Relaxed structures: amorphous La62Hf38 oxynitride with 35% N

A learned potential made each cell by melting and quenching, and DFT then relaxed it at 0 K.

A cell of the glass, with its volume free (Hf16La25N21O38), relaxed in r2SCAN+rVV10:
100
Lattice="11.8378 0 0 0 11.8378 0 0 0 11.8378" pbc="T T T"
O 9.02 1.291 0.037
N 1.655 3.39 0.035
O 5.192 2.741 0.113
O 5.579 11.755 0.166
N 11.622 9.654 0.439
La 9.615 3.525 0.809
Hf 9.636 8.701 0.825
La 3.784 0.998 1.039
O 8.76 10.528 1.036
N 4.298 5.136 1.328
O 7.856 7.965 1.447
La 6.284 9.832 1.641
O 1.55 5.797 1.651
Hf 2.523 3.992 1.761
Hf 8.521 0.575 1.961
O 2.571 9.23 2.038
Hf 5.735 3.668 2.084
Hf 0.56 8.872 2.194
N 7.231 2.123 2.337
N 10.689 7.693 2.359
La 3.735 7.121 2.508
N 4.141 2.694 2.816
O 9.731 4.598 2.804
O 4.36 11.364 2.859
La 8.412 6.699 3.231
O 5.351 8.585 3.23
O 7.458 11.262 3.322
N 9.817 1.053 3.399
O 1.293 3.466 3.363
N 6.866 4.791 3.46
La 11.778 5.577 3.501
O 0.664 10.337 3.561
Hf 2.725 10.482 3.795
O 1.36 7.389 3.946
La 5.677 0.979 4.198
La 8.5 3.144 4.226
N 4.082 5.835 4.554
La 0.056 1.424 4.712
O 2.443 0.527 4.793
Hf 8.895 11.436 4.832
La 3.137 3.323 5.02
O 6.996 7.149 5.046
Hf 5.944 5.308 5.17
O 10.329 6.68 5.282
N 3.024 9.158 5.271
La 5.414 8.964 5.507
O 10.505 3.298 5.599
Hf 2.58 6.851 5.611
La 11.78 8.884 5.556
O 10.729 11.394 5.663
O 7.955 1.016 5.779
N 5.626 3.257 5.841
O 8.015 9.9 5.767
O 5.281 11.396 5.932
N 1.836 4.974 6.119
La 8.622 7.73 6.764
La 3.237 0.164 7.019
La 11.478 5.188 6.975
O 6.986 5.637 7.104
N 0.999 7.516 7.101
O 1.345 10.464 7.222
O 0.135 1.378 7.285
N 3.849 7.04 7.372
La 9.368 2.231 7.511
N 3.252 2.778 7.588
N 10.488 9.34 7.656
La 7.008 11.119 7.689
Hf 11.34 11.243 7.754
Hf 5.411 2.953 7.861
Hf 2.92 4.809 7.938
Hf 2.476 8.774 7.893
O 4.078 10.1 8.063
Hf 5.707 6.599 8.212
N 6.705 8.514 8.166
O 9.321 0.144 8.344
O 9.923 6.347 8.281
O 5.462 1.001 8.67
O 7.424 3.002 8.794
N 4.81 4.742 8.861
O 10.623 3.401 8.974
O 1.305 4.731 9.061
La 11.253 8.035 9.253
La 0.84 2.289 9.386
La 8.708 5.002 9.691
N 1.89 8.867 9.848
N 0.009 11.589 9.767
O 6.803 6.507 10.024
O 7.241 10.661 10
Hf 7.266 8.546 10.172
La 4.567 10.431 10.265
N 9.259 8.524 10.643
La 9.584 11.157 10.601
La 6.803 1.645 10.828
Hf 1.168 10.412 10.944
La 5.351 5.002 11.138
O 2.729 11.608 11.206
La 0.855 5.498 11.27
O 10.458 5.182 11.36
O 5.628 8.75 11.399
O 7.609 4.054 11.656

A cell of the glass, with its volume free (Hf15La26N20O39), relaxed in r2SCAN+rVV10:
100
Lattice="11.8583 0 0 0 11.8583 0 0 0 11.8583" pbc="T T T"
La 7.844 1.806 0.429
Hf 1.718 5.222 0.374
N 6.456 6.385 0.401
Hf 8.251 10.352 0.447
La 0.834 0.673 0.491
Hf 11.708 8.921 0.485
N 4.316 9.377 0.544
N 0.936 7.062 0.748
N 1.274 10.262 0.915
O 5.863 2.737 1.115
Hf 5.916 8.22 1.205
N 0.215 4.178 1.432
N 2.974 0.924 1.5
O 9.239 3.535 1.476
Hf 3.423 10.669 1.845
N 8.619 11.818 1.896
O 2.842 4.968 2.028
N 7.427 9.237 2.207
La 7.062 4.933 2.26
N 10.596 8.702 2.253
La 11.339 6.268 2.736
O 5.182 11.285 2.721
O 11.638 1.549 2.822
O 5.189 7.508 2.99
La 10.777 11.086 3.029
La 4.908 1.785 3.102
La 1.8 3.068 3.105
N 8.959 6.226 3.095
Hf 10.326 2.984 3.154
La 2.848 7.078 3.282
Hf 8.941 8.319 3.371
O 2.865 9.501 3.394
Hf 7.34 11.051 3.445
N 6.276 3.813 4.135
O 11.542 4.211 4.16
O 6.57 0.857 4.416
N 9.095 10.353 4.426
O 2.81 1.324 4.568
O 0.852 6.986 4.632
N 9.213 2.426 4.7
Hf 5.469 8.34 4.871
O 2.786 3.97 5.071
O 6.571 10.032 5.165
O 0.04 10.944 5.17
O 3.94 6.948 5.341
O 9.695 7.773 5.286
La 2.393 10.874 5.256
Hf 7.288 2.51 5.423
La 8.851 5.638 5.499
N 6.815 7.177 5.772
La 5.299 5.041 6.048
La 11.673 8.685 6.034
O 4.257 9.554 6.118
La 10.068 0.595 6.163
La 0.801 4.971 6.198
Hf 3.14 2.318 6.332
O 5.091 2.413 6.419
O 7.477 4.123 6.732
La 8.197 9.13 6.775
La 5.57 11.609 6.763
O 7.669 0.993 6.876
O 3.06 0.398 7.1
O 1.674 9.487 7.2
O 10.54 5.321 7.337
La 3.393 7.793 7.522
N 1.88 3.276 7.703
O 9.685 10.842 7.857
O 10.13 1.986 8.052
N 1.593 6.249 8.06
O 10.425 8.331 8.173
O 4.341 5.477 8.286
N 6.807 10.359 8.373
La 8.773 4.067 8.717
La 2.445 11.044 8.979
La 8.243 0.522 9.078
Hf 2.603 4.685 9.059
La 0.294 2.101 9.161
O 0.148 11.556 9.175
O 7.367 5.921 9.347
La 11.523 6.514 9.284
O 4.051 9.126 9.4
Hf 10.864 9.943 9.356
O 4.615 11.798 9.596
O 7.484 2.69 10.101
Hf 5.806 10.23 10.085
O 3.842 3.459 10.232
O 0.515 8.787 10.211
La 5.54 5.018 10.429
O 2.068 1.07 10.495
O 0.882 4.354 10.453
N 9.904 5.267 10.637
O 3.141 5.974 10.881
La 8.357 7.058 10.94
O 10.72 2.037 11.148
La 2.75 8.239 11.133
N 7.13 11.628 11.147
La 4.285 1.536 11.247
N 9.975 9.812 11.216
O 6.949 8.958 11.337
Hf 10.687 3.875 11.842

A cell of the glass, with its volume free (Hf16La25N21O38), relaxed in r2SCAN+rVV10:
100
Lattice="11.7496 0 0 0 11.7496 0 0 0 11.7496" pbc="T T T"
Hf 1.166 8.242 0.027
La 10.599 5.629 0.155
N 3.815 11.381 0.26
N 8.923 0.01 0.629
N 0.163 10.171 0.554
La 3.051 5.308 0.792
N 9.131 8.819 0.824
O 4.412 3.149 0.913
O 2.895 7.837 0.92
O 1.213 1.012 0.987
O 0.954 4.262 0.97
O 6.362 9.982 1.297
O 0.057 7.226 1.401
La 8.802 2.379 1.479
La 3.379 1.191 2.043
La 6.819 7.366 1.984
Hf 8.173 10.429 2.066
O 10.087 4.322 2.201
O 7.627 5.248 2.227
Hf 11.616 11.688 2.256
N 4.783 5.954 2.408
Hf 10.623 8.417 2.47
La 5.877 3.919 2.74
O 10.64 1.597 2.848
La 0.449 3.567 3.077
O 10.193 10.382 3.161
O 7.602 0.236 3.277
N 9.658 7.081 3.589
O 7.624 9.036 3.583
La 2.645 9.478 3.578
N 1.23 11.465 3.631
Hf 9.03 5.039 3.796
O 0.497 8.532 3.893
O 4.005 11.519 3.939
N 2.404 2.343 4.065
N 7.821 3.348 4.236
Hf 4.009 6.281 4.208
N 2.178 5.381 4.286
La 6.131 10.742 4.708
O 10.8 4.495 4.791
O 4.383 8.207 4.822
La 8.907 1.284 4.945
N 4.895 4.659 5.06
Hf 8.551 8.021 5.196
Hf 2.581 0.629 5.283
La 0.279 6.6 5.346
Hf 3.091 3.691 5.424
La 11.547 10.341 5.539
O 7.983 6.14 5.645
O 2.25 10.302 5.798
N 6.857 0.83 6.218
O 10.23 8.373 6.247
La 6.622 3.479 6.25
N 7.366 9.344 6.266
N 3.987 1.879 6.487
N 10.105 0.175 6.733
O 1.151 1.001 6.788
La 11.268 3.434 6.88
O 1.924 4.111 7.032
La 5.563 8.259 7.168
O 8.869 3.318 7.29
O 1.417 7.549 7.28
O 10.978 5.641 7.529
O 4.76 10.632 7.493
Hf 5.445 0.714 7.654
La 8.365 10.678 7.945
La 2.501 9.515 7.998
O 0.228 10.076 8.023
La 8.585 5.584 8.093
Hf 11.492 0.304 8.35
La 2.57 2.203 8.484
La 11.077 7.835 8.598
N 7.115 7.256 8.697
O 11.122 2.34 8.844
La 2.231 5.844 8.856
O 7.055 0.621 9.038
N 4.156 7.464 9.026
N 6.638 4.265 9.277
O 4.728 1.778 9.482
La 8.705 2.28 9.464
O 10.018 0.065 9.74
N 1.395 0.564 9.729
O 9.499 9.267 9.689
Hf 5.654 6.195 9.759
O 1.773 3.814 9.94
O 9.377 6.558 10.139
O 6.758 9.784 10.137
N 0.675 6.88 10.411
Hf 7.92 8.09 10.439
O 4.195 4.898 10.523
O 2.271 9.463 10.457
Hf 5.423 3.246 10.617
La 0.337 2.564 11.065
O 9.843 3.303 11.312
La 4.542 8.963 11.309
Hf 10.025 10.411 11.327
Hf 1.89 11.268 11.331
La 6.306 11.744 11.271
N 6.287 7.19 11.423
O 6.945 2.319 11.616

A cell of the glass, with its volume free (Hf16La25N21O38), relaxed in r2SCAN+rVV10:
100
Lattice="11.8083 0 0 0 11.8083 0 0 0 11.8083" pbc="T T T"
O 4.727 0.096 0.105
Hf 11.252 10.526 0.245
O 6.874 8.136 0.348
O 3.9 9.089 0.713
O 9.937 6.975 0.75
O 11.232 0.827 0.908
La 4.94 6.841 0.918
N 0.59 8.89 0.926
N 2.422 2.501 1.018
O 2.274 5.963 0.974
O 11.327 4.038 1.073
Hf 0.514 2.371 1.601
La 5.866 3.37 1.62
La 9.209 5.039 1.708
N 9.963 10.168 1.816
La 3.757 11.336 2
La 7.933 9.13 2.413
N 4.26 4.696 2.488
O 4.852 1.471 2.713
Hf 11.246 8.767 2.789
La 9.863 0.498 2.929
N 7.059 5.293 2.853
Hf 2.466 6.317 3.027
O 5.515 10.368 3.041
O 8.07 2.318 3.106
O 4.2 7.31 3.146
N 0.619 2.164 3.61
N 1.055 7.667 3.731
La 3.179 2.861 3.751
N 9.524 8.054 3.784
O 8.256 10.944 3.8
O 9.741 4.858 3.991
La 6.509 0.573 4.146
Hf 5.392 5.495 4.091
O 11.549 10.182 4.237
Hf 7.856 3.827 4.454
N 2.426 5.032 4.641
N 5.803 3.511 4.742
La 4.576 9.115 4.908
Hf 9.259 6.585 5.149
N 2.44 10.571 5.248
O 10.069 0.581 5.313
La 11.732 4.132 5.255
La 0.591 0.569 5.406
Hf 1.184 8.944 5.373
O 7.548 5.665 5.689
N 4.873 6.763 5.742
O 5.04 0.204 5.771
La 9.417 9.939 5.76
O 6.788 9.542 5.921
O 2.904 1.928 6.109
O 8.917 3.275 6.084
O 10.541 5.722 6.429
Hf 3.087 5.899 6.403
O 7.444 1.141 6.718
N 2.228 7.759 6.798
O 8.92 7.778 6.761
O 11.56 9.105 6.805
Hf 3.301 11.688 6.839
O 11.508 2.366 6.877
La 5.295 2.599 6.871
Hf 9.476 1.499 7.057
O 1.245 5.034 7.205
La 6.612 7.56 7.227
O 4.289 9.814 7.326
La 6.372 11.121 7.628
O 3.953 4.517 7.735
La 8.649 4.782 7.937
N 9.691 11.378 7.917
La 0.028 6.874 7.997
N 1.732 0.311 8.089
La 1.868 3.011 8.1
O 4.646 0.713 8.366
Hf 3.236 8.459 8.524
O 6.436 3.62 8.663
La 0.205 10.502 8.742
O 9.227 2.621 8.892
O 4.524 7.038 8.891
O 7.39 9.171 9.134
O 7.052 6.129 9.193
Hf 5.229 5.133 9.333
Hf 8.782 10.583 9.535
N 10.23 5.736 9.663
N 1.534 8.121 9.771
O 3.726 9.9 9.938
O 3.234 2.933 9.989
La 3.114 0.622 10.283
La 7.295 2.172 10.317
N 7.431 11.744 10.429
La 10.684 3.612 10.549
O 1.128 4.51 10.511
N 10.258 9.638 10.493
La 8.642 7.404 10.605
N 1.27 11.028 11.02
La 5.773 10.021 11.071
N 4.854 4.823 11.304
Hf 2.184 9.284 11.384
Hf 2.802 4.094 11.613
La 0.269 6.648 11.619
O 8.506 3.545 11.741

A cell of the glass, with its volume free (Hf15La26N20O39), relaxed in r2SCAN+rVV10:
100
Lattice="11.8513 0 0 0 11.8513 0 0 0 11.8513" pbc="T T T"
O 4.147 2.749 0.059
N 8.487 6.998 0.125
La 6.219 1.746 0.195
O 0.118 10.169 0.233
N 0.446 3.979 0.332
La 1.835 2.183 0.441
O 11.472 0.951 0.7
O 8.9 3.838 0.718
O 6.007 11.182 0.899
N 5.91 5.201 0.953
N 4.523 8.052 1.084
La 10.483 8.414 1.125
Hf 10.722 4.686 1.338
O 2.921 11.054 1.5
Hf 3.954 6.222 1.651
La 6.946 7.585 1.868
La 9.434 1.676 1.984
N 11.023 6.441 2.291
O 8.505 9.528 2.25
O 6.953 1.831 2.372
La 0.779 11.347 2.353
O 1.734 1.863 2.881
N 10.531 3.546 3.019
La 3.395 9.267 2.997
La 6.013 3.884 3.12
N 2.473 6.766 3.056
La 6.774 11.207 3.072
O 0.146 8.97 3.423
O 11.11 0.913 3.458
O 4.913 5.93 3.623
Hf 0.502 6.906 3.733
O 5.519 9.267 3.792
N 7.844 6.893 3.918
Hf 0.331 2.779 3.982
O 3.925 3.419 4.108
O 8.548 0.584 4.21
O 1.043 4.761 4.509
La 9.296 5.131 4.527
Hf 3.103 5.228 4.491
La 9.265 8.839 4.474
N 2.145 10.884 4.576
O 5.798 0.492 5.004
La 3.427 1.13 5.062
O 7.384 3.653 5.078
O 10.648 6.975 5.101
Hf 10.296 0.56 5.306
La 6.01 7.379 5.276
Hf 0.76 9.726 5.45
O 1.289 7.763 5.645
Hf 7.365 1.76 5.697
N 10.737 10.5 5.763
N 11.844 1.944 5.86
O 7.783 9.527 6.095
N 3.433 5.754 6.4
N 9.073 1.357 6.836
O 9.772 4.626 6.812
O 2.773 2.418 6.98
La 5.925 10.903 7.049
La 11.443 6.389 7.185
O 6.977 6.543 7.204
O 5.156 8.664 7.297
O 3.812 11.808 7.286
La 2.904 7.978 7.401
N 6.4 1.933 7.484
O 1.266 9.842 7.501
Hf 2.545 4.277 7.573
La 10.828 2.795 7.726
La 9.535 10.094 7.917
La 1.463 0.255 8.016
La 7.396 4.524 8.01
O 0.636 4.423 8.166
O 10.582 8.044 8.476
O 1.4 7.021 8.732
Hf 6.319 7.75 8.7
O 7.634 11.074 8.749
La 4.4 1.822 8.867
La 7.983 1.39 9.109
N 11.117 0.14 9.201
O 8.058 8.426 9.285
N 3.326 4.029 9.363
N 8.876 5.319 9.68
N 5.425 6.346 9.815
La 0.522 9.002 9.888
O 2.54 0.589 10.102
Hf 9.438 7.177 10.129
O 5.721 0.387 10.206
O 2.823 8.946 10.239
O 5.525 9.124 10.183
N 6.553 3.549 10.297
La 1.202 5.396 10.507
Hf 4.694 4.564 10.835
O 9.79 9.746 10.757
Hf 4.203 7.667 10.93
O 11.348 7.177 11.025
La 7.447 10.214 11.022
Hf 10.662 11.595 11.123
La 3.913 10.908 11.284
O 8.755 0.511 11.482
Hf 7.702 4.996 11.468
N 3.228 5.923 11.63

A cell of the glass, with its volume free (Hf16La25N21O38), relaxed in r2SCAN+rVV10:
100
Lattice="11.8316 0 0 0 11.8316 0 0 0 11.8316" pbc="T T T"
O 10.991 7.012 0.013
Hf 8.953 6.395 0.421
O 2.48 9.249 0.432
N 7.153 7.45 0.584
N 5.93 9.798 0.566
N 3.891 0.02 0.782
N 8.56 10.996 0.928
Hf 5.774 5.997 1.006
N 7.509 4.735 1.233
O 9.744 2.566 1.276
N 6.704 1.863 1.394
O 1.478 5.806 1.375
O 4.385 7.559 1.468
Hf 4.145 9.812 1.511
La 0.302 1.212 1.713
Hf 7.577 9.147 1.767
O 10.201 5.397 1.968
O 9.318 7.973 2.032
O 3.198 2.998 2.093
La 11.74 7.581 2.168
Hf 8.484 0.765 2.315
Hf 6.552 3.453 2.631
Hf 1.986 4.454 2.743
O 5.236 5.17 2.768
La 4.184 0.98 3.002
Hf 10.073 3.717 3.02
N 0.28 3.369 3.07
O 10.365 0.793 3.269
O 1.79 0.562 3.413
O 8.24 2.7 3.494
O 1.908 8.147 3.536
N 4.274 10.394 3.485
N 6.892 8.448 3.593
La 4.326 7.235 3.758
N 7.873 11.623 3.964
La 8.768 6.886 4.056
O 5.46 2.71 4.238
N 2.567 5.47 4.377
N 11.194 6.879 4.438
La 2.126 10.294 4.522
O 9.269 4.704 4.653
La 6.283 10.183 4.94
Hf 9.537 0.337 5.167
La 0.992 1.951 5.191
Hf 1.197 7.004 5.187
O 6.472 5.374 5.508
La 4.269 4.269 5.677
La 7.556 3.191 5.794
N 10.568 2.126 5.851
O 4.388 7.974 6.005
O 10.486 10.668 6.018
O 1.446 8.811 6.253
N 2.036 0.03 6.376
La 10.732 5.075 6.483
O 2.539 2.999 6.602
O 7.146 9.125 6.937
N 8.412 0.688 6.983
La 6.267 7.028 6.999
N 1.075 6.063 7.069
O 5.608 2.614 7.236
La 0.536 10.648 7.642
La 3.58 1.243 7.773
Hf 9.987 1.998 7.766
La 8.902 10.211 7.829
N 8.711 3.585 7.915
N 9.632 6.467 7.873
La 2.843 7.698 7.855
O 4.152 5.515 7.96
La 1.786 4.358 8.518
O 11.685 2.879 8.732
La 6.95 1.46 8.796
O 10.618 0.37 8.927
Hf 8.563 5.309 9.137
O 6.638 5.998 9.072
O 1.459 9.099 9.187
O 1.808 0.393 9.344
O 3.701 3.147 9.45
O 4.861 0.27 9.552
Hf 5.17 4.602 9.551
La 11.102 7.592 9.602
O 4.285 8.428 9.769
O 10.203 9.727 9.798
O 7.681 10.807 9.809
Hf 0.279 1.36 10.088
O 1.18 5.885 10.194
O 6.666 3.366 10.275
O 8.736 7.172 10.356
La 6.648 8.452 10.361
La 3.091 10.47 10.377
O 8.572 1.375 10.712
N 9.422 4.627 10.93
Hf 9.48 11.318 10.913
N 4.563 5.336 11.309
O 11.309 0.187 11.548
N 1.147 2.533 11.525
La 2.797 7.038 11.498
La 6.226 0.071 11.634
La 3.462 2.393 11.646
Hf 8.209 3.183 11.74
La 11.676 4.596 11.786
